Relaxed structures from a DFT study of these cases:
- the reaction Hacac → acac* + H* (by O-H scission, with the H going to the surface's N; Hacac = acetylacetone (enol)) on bare TiN(100)
- the reaction Hacac → C5H7O2* + H* (by C-H scission, with the H going to the surface's N; Hacac = acetylacetone (enol)) on bare TiN(100)
- acetylacetone (enol) adsorbed on bare TiN(100)

They can include metastable forms and reference structures, such as a clean host or a free molecule. Learned potentials proposed many of the starting structures, and made any amorphous part.

A slab (C5H8N52O2Ti52), relaxed in r2SCAN+rVV10 with the first 52 atoms held:
119
Lattice="10.77 0 0 0 10.77 0 0 0 27.5" pbc="T T F"
N 0 0 6
Ti 2.071 0.414 6
N 4.142 0.828 6
Ti 6.214 1.243 6
N 8.285 1.657 6
Ti 10.356 2.071 6
N 1.657 2.485 6
Ti 3.728 2.9 6
N 5.799 3.314 6
Ti 7.87 3.728 6
N 9.942 4.142 6
Ti 1.243 4.557 6
N 3.314 4.971 6
Ti 5.385 5.385 6
N 7.456 5.799 6
Ti 9.527 6.214 6
N 0.828 6.628 6
Ti 2.9 7.042 6
N 4.971 7.456 6
Ti 7.042 7.87 6
N 9.113 8.285 6
Ti 0.414 8.699 6
N 2.485 9.113 6
Ti 4.557 9.527 6
N 6.628 9.942 6
Ti 8.699 10.356 6
Ti 0 0 8.112
N 2.071 0.414 8.112
Ti 4.142 0.828 8.112
N 6.214 1.243 8.112
Ti 8.285 1.657 8.112
N 10.356 2.071 8.112
Ti 1.657 2.485 8.112
N 3.728 2.9 8.112
Ti 5.799 3.314 8.112
N 7.87 3.728 8.112
Ti 9.942 4.142 8.112
N 1.243 4.557 8.112
Ti 3.314 4.971 8.112
N 5.385 5.385 8.112
Ti 7.456 5.799 8.112
N 9.527 6.214 8.112
Ti 0.828 6.628 8.112
N 2.9 7.042 8.112
Ti 4.971 7.456 8.112
N 7.042 7.87 8.112
Ti 9.113 8.285 8.112
N 0.414 8.699 8.112
Ti 2.485 9.113 8.112
N 4.557 9.527 8.112
Ti 6.628 9.942 8.112
N 8.699 10.356 8.112
Ti 2.065 0.388 10.229
N 4.143 0.826 10.243
Ti 6.221 1.239 10.229
N 8.291 1.651 10.245
Ti 10.36 2.059 10.226
N 1.659 2.482 10.241
Ti 3.729 2.897 10.228
N 5.801 3.314 10.24
Ti 7.874 3.729 10.23
N 9.944 4.146 10.241
Ti 1.241 4.566 10.229
N 3.312 4.975 10.243
Ti 5.383 5.388 10.228
N 7.458 5.802 10.241
Ti 9.533 6.239 10.229
N 0.828 6.628 10.248
Ti 2.883 7.063 10.239
N 4.97 7.457 10.246
Ti 7.054 7.877 10.223
Ti 0.414 8.699 10.205
Ti 4.543 9.523 10.228
N 6.631 9.941 10.247
Ti 8.722 10.337 10.243
N 0.004 -0.001 10.254
N 9.11 8.285 10.265
N 2.482 9.114 10.255
Ti 4.146 0.826 12.236
Ti 8.292 1.658 12.24
Ti 1.659 2.49 12.232
Ti 5.802 3.314 12.236
Ti 9.949 4.139 12.231
Ti 3.312 4.967 12.237
Ti 7.456 5.801 12.232
Ti 4.959 7.459 12.239
N 0.396 8.683 12.186
Ti 6.64 9.94 12.241
Ti 0.015 0.005 12.34
N 2.091 0.439 12.337
N 9.522 6.194 12.332
Ti 0.833 6.638 12.296
N 6.218 1.243 12.39
N 10.363 2.072 12.386
N 3.733 2.901 12.39
N 7.873 3.728 12.392
N 1.245 4.559 12.397
N 5.386 5.384 12.389
N 2.911 7.039 12.386
N 7.038 7.867 12.372
Ti 9.113 8.277 12.446
Ti 2.465 9.114 12.417
N 4.553 9.529 12.398
N 8.697 10.361 12.392
O 9.488 8.208 14.403
O 0.398 10.224 14.399
C 1.538 9.263 14.479
H 10.365 9.681 14.593
C 10.524 7.458 14.837
C 1.045 7.92 14.847
H 9.428 5.615 14.861
H 2.862 0.05 15.166
H 1.788 7.263 15.29
C 10.131 6.167 15.493
C 2.521 9.831 15.484
H 3.398 9.183 15.561
H 0.225 5.539 15.71
H 9.61 6.384 16.431
H 2.081 9.935 16.485

A slab (C5H8N52O2Ti52), relaxed in r2SCAN+rVV10 with the first 52 atoms held:
119
Lattice="10.77 0 0 0 10.77 0 0 0 27.5" pbc="T T F"
N 0 0 6
Ti 2.071 0.414 6
N 4.142 0.828 6
Ti 6.214 1.243 6
N 8.285 1.657 6
Ti 10.356 2.071 6
N 1.657 2.485 6
Ti 3.728 2.9 6
N 5.799 3.314 6
Ti 7.87 3.728 6
N 9.942 4.142 6
Ti 1.243 4.557 6
N 3.314 4.971 6
Ti 5.385 5.385 6
N 7.456 5.799 6
Ti 9.527 6.214 6
N 0.828 6.628 6
Ti 2.9 7.042 6
N 4.971 7.456 6
Ti 7.042 7.87 6
N 9.113 8.285 6
Ti 0.414 8.699 6
N 2.485 9.113 6
Ti 4.557 9.527 6
N 6.628 9.942 6
Ti 8.699 10.356 6
Ti 0 0 8.112
N 2.071 0.414 8.112
Ti 4.142 0.828 8.112
N 6.214 1.243 8.112
Ti 8.285 1.657 8.112
N 10.356 2.071 8.112
Ti 1.657 2.485 8.112
N 3.728 2.9 8.112
Ti 5.799 3.314 8.112
N 7.87 3.728 8.112
Ti 9.942 4.142 8.112
N 1.243 4.557 8.112
Ti 3.314 4.971 8.112
N 5.385 5.385 8.112
Ti 7.456 5.799 8.112
N 9.527 6.214 8.112
Ti 0.828 6.628 8.112
N 2.9 7.042 8.112
Ti 4.971 7.456 8.112
N 7.042 7.87 8.112
Ti 9.113 8.285 8.112
N 0.414 8.699 8.112
Ti 2.485 9.113 8.112
N 4.557 9.527 8.112
Ti 6.628 9.942 8.112
N 8.699 10.356 8.112
Ti 2.055 0.408 10.226
N 4.142 0.828 10.241
Ti 6.23 1.223 10.231
N 8.284 1.658 10.249
Ti 10.35 2.046 10.238
N 1.656 2.482 10.246
Ti 3.731 2.899 10.23
N 5.804 3.311 10.242
Ti 7.874 3.723 10.232
N 9.943 4.138 10.243
Ti 1.242 4.55 10.226
N 3.316 4.971 10.24
Ti 5.39 5.392 10.228
N 7.458 5.806 10.245
Ti 9.524 6.223 10.227
N 0.827 6.631 10.242
Ti 2.901 7.044 10.23
N 4.977 7.461 10.245
Ti 7.055 7.898 10.242
Ti 0.396 8.72 10.229
N 2.485 9.114 10.243
Ti 4.571 9.531 10.221
Ti 8.699 10.355 10.205
N 9.115 8.286 10.254
N 6.625 9.942 10.265
N 10.766 10.768 10.255
Ti 4.148 0.828 12.231
Ti 1.655 2.478 12.242
Ti 5.803 3.322 12.233
Ti 9.941 4.143 12.236
Ti 3.315 4.971 12.236
Ti 7.464 5.802 12.24
Ti 0.832 6.622 12.233
Ti 4.976 7.462 12.241
Ti 2.479 9.113 12.233
N 8.676 10.365 12.186
N 6.2 1.26 12.334
Ti 8.29 1.649 12.296
Ti 9.131 8.286 12.34
N 0.442 8.683 12.337
N 2.066 0.411 12.396
N 10.365 2.078 12.385
N 3.73 2.9 12.392
N 7.872 3.729 12.4
N 1.247 4.554 12.389
N 5.386 5.387 12.39
N 9.535 6.214 12.388
N 2.904 7.041 12.39
N 7.043 7.864 12.391
N 4.554 9.53 12.371
Ti 6.626 9.948 12.445
Ti 10.751 10.765 12.416
O 9.271 8.939 14.398
O 6.946 10.157 14.403
C 9.955 10.265 14.479
H 8.321 9.132 14.593
C 7.615 0.478 14.834
C 8.985 0.546 14.846
H 5.894 1.756 14.856
H 1.005 9.332 15.159
H 9.419 1.438 15.289
C 6.757 1.521 15.487
C 0.314 10.117 15.48
H 0.877 0.281 15.554
H 7.312 2.436 15.698
H 6.363 1.125 16.428
H 10.72 9.853 16.482

A slab (C5H8N52O2Ti52), relaxed in r2SCAN+rVV10 with the first 52 atoms held:
119
Lattice="10.77 0 0 0 10.77 0 0 0 27.5" pbc="T T F"
N 0 0 6
Ti 2.071 0.414 6
N 4.142 0.828 6
Ti 6.214 1.243 6
N 8.285 1.657 6
Ti 10.356 2.071 6
N 1.657 2.485 6
Ti 3.728 2.9 6
N 5.799 3.314 6
Ti 7.87 3.728 6
N 9.942 4.142 6
Ti 1.243 4.557 6
N 3.314 4.971 6
Ti 5.385 5.385 6
N 7.456 5.799 6
Ti 9.527 6.214 6
N 0.828 6.628 6
Ti 2.9 7.042 6
N 4.971 7.456 6
Ti 7.042 7.87 6
N 9.113 8.285 6
Ti 0.414 8.699 6
N 2.485 9.113 6
Ti 4.557 9.527 6
N 6.628 9.942 6
Ti 8.699 10.356 6
Ti 0 0 8.112
N 2.071 0.414 8.112
Ti 4.142 0.828 8.112
N 6.214 1.243 8.112
Ti 8.285 1.657 8.112
N 10.356 2.071 8.112
Ti 1.657 2.485 8.112
N 3.728 2.9 8.112
Ti 5.799 3.314 8.112
N 7.87 3.728 8.112
Ti 9.942 4.142 8.112
N 1.243 4.557 8.112
Ti 3.314 4.971 8.112
N 5.385 5.385 8.112
Ti 7.456 5.799 8.112
N 9.527 6.214 8.112
Ti 0.828 6.628 8.112
N 2.9 7.042 8.112
Ti 4.971 7.456 8.112
N 7.042 7.87 8.112
Ti 9.113 8.285 8.112
N 0.414 8.699 8.112
Ti 2.485 9.113 8.112
N 4.557 9.527 8.112
Ti 6.628 9.942 8.112
N 8.699 10.356 8.112
Ti 2.057 0.408 10.223
N 4.143 0.825 10.247
Ti 6.222 1.222 10.241
N 8.287 1.654 10.239
Ti 10.362 2.045 10.221
N 1.659 2.484 10.24
Ti 3.732 2.895 10.231
N 5.803 3.309 10.241
Ti 7.871 3.733 10.224
N 9.941 4.143 10.241
Ti 1.241 4.554 10.229
N 3.313 4.969 10.239
Ti 5.386 5.386 10.231
N 7.456 5.804 10.237
Ti 9.522 6.241 10.229
N 0.823 6.634 10.247
Ti 2.889 7.043 10.225
N 4.971 7.458 10.237
Ti 7.062 7.89 10.219
Ti 0.387 8.719 10.225
N 2.483 9.113 10.242
Ti 4.57 9.532 10.233
Ti 8.718 10.337 10.224
N 0.003 -0.001 10.273
N 9.112 8.287 10.256
N 6.636 9.942 10.266
Ti 4.162 0.823 12.24
Ti 8.288 1.667 12.225
Ti 1.656 2.479 12.234
Ti 5.803 3.313 12.237
Ti 9.939 4.15 12.228
Ti 3.313 4.971 12.235
Ti 7.453 5.798 12.235
Ti 0.828 6.625 12.24
Ti 4.958 7.456 12.225
Ti 2.485 9.116 12.232
N 10.356 2.091 12.349
N 7.019 7.848 12.272
N 8.709 10.379 12.276
N 2.085 0.417 12.352
N 6.223 1.244 12.412
N 3.73 2.897 12.39
N 7.874 3.73 12.387
N 1.242 4.555 12.39
N 5.382 5.384 12.39
N 9.526 6.214 12.391
N 2.896 7.039 12.387
Ti 9.115 8.287 12.433
N 0.416 8.689 12.366
N 4.556 9.52 12.392
Ti 6.638 9.924 12.363
Ti 10.757 10.766 12.495
O 7.187 9.509 14.433
O 10.65 10.737 14.381
H 7.028 6.889 14.545
C 8.432 8.564 14.574
H 7.392 10.263 15
H 8.635 6.525 15.222
C 7.85 7.283 15.154
C 10.311 10.097 15.476
C 9.342 9.145 15.586
H 7.443 7.438 16.163
H 1.407 10.364 16.471
H 9.243 8.743 16.595
C 0.345 10.526 16.671
H 0.215 0.828 16.841
H 0.063 9.986 17.572

A slab (C5H8N52O2Ti52), relaxed in r2SCAN+rVV10 with the first 52 atoms held:
119
Lattice="10.77 0 0 0 10.77 0 0 0 27.5" pbc="T T F"
N 0 0 6
Ti 2.071 0.414 6
N 4.142 0.828 6
Ti 6.214 1.243 6
N 8.285 1.657 6
Ti 10.356 2.071 6
N 1.657 2.485 6
Ti 3.728 2.9 6
N 5.799 3.314 6
Ti 7.87 3.728 6
N 9.942 4.142 6
Ti 1.243 4.557 6
N 3.314 4.971 6
Ti 5.385 5.385 6
N 7.456 5.799 6
Ti 9.527 6.214 6
N 0.828 6.628 6
Ti 2.9 7.042 6
N 4.971 7.456 6
Ti 7.042 7.87 6
N 9.113 8.285 6
Ti 0.414 8.699 6
N 2.485 9.113 6
Ti 4.557 9.527 6
N 6.628 9.942 6
Ti 8.699 10.356 6
Ti 0 0 8.112
N 2.071 0.414 8.112
Ti 4.142 0.828 8.112
N 6.214 1.243 8.112
Ti 8.285 1.657 8.112
N 10.356 2.071 8.112
Ti 1.657 2.485 8.112
N 3.728 2.9 8.112
Ti 5.799 3.314 8.112
N 7.87 3.728 8.112
Ti 9.942 4.142 8.112
N 1.243 4.557 8.112
Ti 3.314 4.971 8.112
N 5.385 5.385 8.112
Ti 7.456 5.799 8.112
N 9.527 6.214 8.112
Ti 0.828 6.628 8.112
N 2.9 7.042 8.112
Ti 4.971 7.456 8.112
N 7.042 7.87 8.112
Ti 9.113 8.285 8.112
N 0.414 8.699 8.112
Ti 2.485 9.113 8.112
N 4.557 9.527 8.112
Ti 6.628 9.942 8.112
N 8.699 10.356 8.112
Ti 2.06 0.407 10.223
N 4.143 0.827 10.246
Ti 6.229 1.222 10.239
N 8.285 1.656 10.248
Ti 10.35 2.046 10.23
N 1.656 2.483 10.241
Ti 3.731 2.897 10.227
N 5.802 3.309 10.244
Ti 7.872 3.719 10.228
N 9.939 4.139 10.241
Ti 1.238 4.557 10.23
N 3.312 4.971 10.24
Ti 5.384 5.387 10.229
N 7.454 5.803 10.241
Ti 9.523 6.225 10.225
N 0.822 6.634 10.245
Ti 2.892 7.045 10.228
N 4.97 7.459 10.243
Ti 7.048 7.897 10.229
Ti 0.391 8.718 10.243
N 2.482 9.113 10.247
Ti 4.57 9.531 10.228
Ti 8.698 10.356 10.205
N 0.003 0 10.266
N 9.109 8.285 10.254
N 6.632 9.941 10.255
Ti 4.154 0.825 12.239
Ti 1.658 2.484 12.232
Ti 5.801 3.316 12.238
Ti 9.935 4.147 12.231
Ti 3.311 4.971 12.236
Ti 7.454 5.793 12.232
Ti 0.821 6.628 12.24
Ti 4.967 7.459 12.236
Ti 2.473 9.115 12.241
N 8.716 10.372 12.186
Ti 8.281 1.646 12.296
N 10.362 2.091 12.332
N 7.022 7.845 12.336
Ti 9.098 8.278 12.34
Ti 0 0.007 12.446
N 2.075 0.418 12.373
N 6.202 1.245 12.387
N 3.727 2.9 12.389
N 7.868 3.725 12.398
N 1.24 4.556 12.393
N 5.38 5.384 12.39
N 9.52 6.213 12.387
N 2.895 7.041 12.389
N 0.417 8.694 12.393
N 4.56 9.526 12.398
Ti 6.648 9.942 12.416
O 10.393 0.078 14.403
O 8.717 8.826 14.398
C 7.575 9.785 14.48
H 9.519 9.369 14.594
C 8.064 0.358 14.848
C 9.354 0.825 14.834
H 10.444 2.672 14.854
H 6.255 8.223 15.157
H 7.32 1.014 15.292
C 9.742 2.119 15.487
C 6.591 9.212 15.48
H 5.712 9.857 15.559
H 8.876 2.746 15.702
H 10.262 1.907 16.426
H 7.03 9.105 16.482

A slab (C5H8N52O2Ti52), relaxed in r2SCAN+rVV10 with the first 52 atoms held:
119
Lattice="10.77 0 0 0 10.77 0 0 0 27.5" pbc="T T F"
N 0 0 6
Ti 2.071 0.414 6
N 4.142 0.828 6
Ti 6.214 1.243 6
N 8.285 1.657 6
Ti 10.356 2.071 6
N 1.657 2.485 6
Ti 3.728 2.9 6
N 5.799 3.314 6
Ti 7.87 3.728 6
N 9.942 4.142 6
Ti 1.243 4.557 6
N 3.314 4.971 6
Ti 5.385 5.385 6
N 7.456 5.799 6
Ti 9.527 6.214 6
N 0.828 6.628 6
Ti 2.9 7.042 6
N 4.971 7.456 6
Ti 7.042 7.87 6
N 9.113 8.285 6
Ti 0.414 8.699 6
N 2.485 9.113 6
Ti 4.557 9.527 6
N 6.628 9.942 6
Ti 8.699 10.356 6
Ti 0 0 8.112
N 2.071 0.414 8.112
Ti 4.142 0.828 8.112
N 6.214 1.243 8.112
Ti 8.285 1.657 8.112
N 10.356 2.071 8.112
Ti 1.657 2.485 8.112
N 3.728 2.9 8.112
Ti 5.799 3.314 8.112
N 7.87 3.728 8.112
Ti 9.942 4.142 8.112
N 1.243 4.557 8.112
Ti 3.314 4.971 8.112
N 5.385 5.385 8.112
Ti 7.456 5.799 8.112
N 9.527 6.214 8.112
Ti 0.828 6.628 8.112
N 2.9 7.042 8.112
Ti 4.971 7.456 8.112
N 7.042 7.87 8.112
Ti 9.113 8.285 8.112
N 0.414 8.699 8.112
Ti 2.485 9.113 8.112
N 4.557 9.527 8.112
Ti 6.628 9.942 8.112
N 8.699 10.356 8.112
Ti 2.051 0.398 10.238
N 4.138 0.826 10.244
Ti 6.216 1.243 10.229
N 8.287 1.657 10.243
Ti 10.36 2.057 10.228
N 1.656 2.484 10.246
Ti 3.725 2.896 10.227
N 5.799 3.316 10.24
Ti 7.874 3.736 10.228
N 9.942 4.145 10.247
Ti 1.236 4.568 10.223
N 3.312 4.972 10.241
Ti 5.385 5.389 10.23
N 7.462 5.806 10.245
Ti 9.546 6.236 10.244
Ti 2.874 7.048 10.23
N 4.967 7.458 10.241
Ti 7.053 7.875 10.225
Ti 0.414 8.699 10.205
N 2.485 9.112 10.248
Ti 4.547 9.525 10.228
N 6.631 9.943 10.242
Ti 8.726 10.349 10.23
N 0.828 6.625 10.265
N 9.114 8.288 10.254
N 0 10.766 10.255
Ti 4.145 0.827 12.237
Ti 8.287 1.661 12.236
Ti 1.654 2.473 12.239
Ti 5.799 3.316 12.236
Ti 9.943 4.155 12.241
Ti 3.312 4.97 12.232
Ti 7.456 5.807 12.24
Ti 4.975 7.463 12.231
N 0.431 8.681 12.185
Ti 6.622 9.943 12.233
N 2.92 7.036 12.331
Ti 9.108 8.3 12.341
Ti 2.474 9.117 12.296
N 8.674 10.376 12.337
N 2.074 0.425 12.387
N 6.212 1.248 12.39
N 10.354 2.067 12.398
N 3.729 2.9 12.389
N 7.87 3.732 12.389
N 1.246 4.552 12.372
N 5.385 5.387 12.393
N 9.522 6.211 12.393
Ti 0.836 6.628 12.444
N 7.041 7.878 12.387
N 4.554 9.529 12.398
Ti 0.001 10.75 12.416
O 0.907 7.005 14.402
O 9.659 8.681 14.398
C 10.619 9.823 14.479
H 10.204 7.879 14.591
C 1.658 8.042 14.831
C 1.192 9.333 14.844
H 3.496 6.939 14.853
H 9.058 0.373 15.161
H 1.849 10.077 15.287
C 10.048 0.037 15.481
C 2.953 7.653 15.481
H 10.693 0.916 15.556
H 3.589 8.516 15.681
H 2.743 7.146 16.428
H 9.945 10.369 16.483

A slab (C5H8N52O2Ti52), relaxed in r2SCAN+rVV10 with the first 52 atoms held:
119
Lattice="10.77 0 0 0 10.77 0 0 0 27.5" pbc="T T F"
N 0 0 6
Ti 2.071 0.414 6
N 4.142 0.828 6
Ti 6.214 1.243 6
N 8.285 1.657 6
Ti 10.356 2.071 6
N 1.657 2.485 6
Ti 3.728 2.9 6
N 5.799 3.314 6
Ti 7.87 3.728 6
N 9.942 4.142 6
Ti 1.243 4.557 6
N 3.314 4.971 6
Ti 5.385 5.385 6
N 7.456 5.799 6
Ti 9.527 6.214 6
N 0.828 6.628 6
Ti 2.9 7.042 6
N 4.971 7.456 6
Ti 7.042 7.87 6
N 9.113 8.285 6
Ti 0.414 8.699 6
N 2.485 9.113 6
Ti 4.557 9.527 6
N 6.628 9.942 6
Ti 8.699 10.356 6
Ti 0 0 8.112
N 2.071 0.414 8.112
Ti 4.142 0.828 8.112
N 6.214 1.243 8.112
Ti 8.285 1.657 8.112
N 10.356 2.071 8.112
Ti 1.657 2.485 8.112
N 3.728 2.9 8.112
Ti 5.799 3.314 8.112
N 7.87 3.728 8.112
Ti 9.942 4.142 8.112
N 1.243 4.557 8.112
Ti 3.314 4.971 8.112
N 5.385 5.385 8.112
Ti 7.456 5.799 8.112
N 9.527 6.214 8.112
Ti 0.828 6.628 8.112
N 2.9 7.042 8.112
Ti 4.971 7.456 8.112
N 7.042 7.87 8.112
Ti 9.113 8.285 8.112
N 0.414 8.699 8.112
Ti 2.485 9.113 8.112
N 4.557 9.527 8.112
Ti 6.628 9.942 8.112
N 8.699 10.356 8.112
Ti 2.065 0.41 10.229
N 4.141 0.828 10.239
Ti 6.219 1.222 10.235
N 8.285 1.658 10.231
Ti 10.361 2.046 10.234
N 1.657 2.483 10.239
Ti 3.727 2.9 10.217
N 5.799 3.311 10.235
Ti 7.871 3.728 10.222
N 9.944 4.141 10.235
Ti 1.245 4.554 10.215
N 3.314 4.97 10.233
Ti 5.381 5.388 10.214
N 7.455 5.804 10.236
Ti 9.525 6.227 10.231
N 0.827 6.631 10.237
Ti 2.897 7.04 10.214
N 4.973 7.458 10.236
Ti 7.057 7.897 10.247
N 9.112 8.286 10.249
Ti 0.389 8.715 10.247
N 2.485 9.111 10.236
Ti 4.567 9.529 10.227
Ti 8.7 10.351 10.208
N 6.63 9.944 10.274
N -0.001 10.769 10.273
Ti 4.121 0.84 12.236
Ti 8.271 1.767 12.214
Ti 1.66 2.505 12.236
Ti 5.78 3.314 12.228
Ti 9.953 4.163 12.228
Ti 3.315 4.97 12.23
Ti 7.442 5.765 12.227
Ti 0.853 6.614 12.226
Ti 4.969 7.436 12.228
Ti 2.507 9.097 12.229
N 7.027 7.847 12.342
Ti 9.127 8.171 12.304
N 0.436 8.682 12.342
N 8.698 10.362 12.313
Ti 0.105 0.029 12.354
N 2.082 0.419 12.408
N 6.213 1.258 12.379
N 10.352 2.083 12.377
N 3.728 2.905 12.387
N 7.864 3.737 12.399
N 1.25 4.554 12.388
N 5.379 5.383 12.388
N 9.535 6.197 12.412
N 2.9 7.033 12.388
N 4.547 9.52 12.406
Ti 6.517 9.948 12.355
H 8.679 10.461 13.335
O 7.144 9.908 14.433
O 10.305 10.534 14.435
H 5.774 7.851 14.908
C 9.06 8.527 14.94
C 7.67 8.835 14.874
H 1.588 9.163 14.921
C 10.229 9.342 14.876
H 7.129 6.796 15.416
H 9.254 7.547 15.363
H 0.739 7.663 15.407
C 6.727 7.809 15.442
C 0.721 8.752 15.445
H 6.521 8.067 16.486
H 0.805 9.057 16.493
